Relaxed crystal structures

In3GaN4 (Cm), relaxed in HSE06:
{"group": "Cm", "cell": {"a": 12.645, "b": 3.444, "c": 5.98, "beta": 117.99}, "sites": [["In", "2a", 0, 0, 0], ["In", "2a", 0.2445, 0, 0.9069], ["In", "2a", 0.4893, 0, 0.4894], ["Ga", "2a", 0.7461, 0, 0.4175], ["N", "2a", 0.1947, 0, 0.2123], ["N", "2a", 0.4343, 0, 0.0979], ["N", "2a", 0.6833, 0, 0.6637], ["N", "2a", 0.9226, 0, 0.5939]]}

InGaTe (P3m1), relaxed in HSE06:
{"group": "P3m1", "cell": {"a": 4.267, "c": 5.337}, "sites": [["In", "1a", 0, 0, 0], ["Ga", "1b", "1/3", "2/3", 0.3377], ["Te", "1c", "2/3", "1/3", 0.6315]]}

TlIn2GaTe4 (I222), relaxed in HSE06:
{"group": "I222", "cell": {"a": 7.065, "b": 8.564, "c": 8.589}, "sites": [["Tl", "2a", 0, 0, 0], ["In", "2b", 0.5, 0, 0], ["In", "2d", 0, 0.5, 0], ["Ga", "2c", 0, 0, 0.5], ["Te", "8k", 0.2332, 0.1726, 0.6716]]}

InGa2Te3 (C2/m), relaxed in HSE06:
{"group": "C2/m", "cell": {"a": 19.092, "b": 4.179, "c": 11.304, "beta": 109.97}, "sites": [["In", "4i", 0.1423, 0, 0.4178], ["Ga", "4i", 0.238, 0, 0.2985], ["Ga", "4i", 0.4397, 0, 0.9136], ["Te", "4i", 0.1443, 0, 0.062], ["Te", "4i", 0.1699, 0, 0.6803], ["Te", "4i", 0.4601, 0, 0.6899]]}
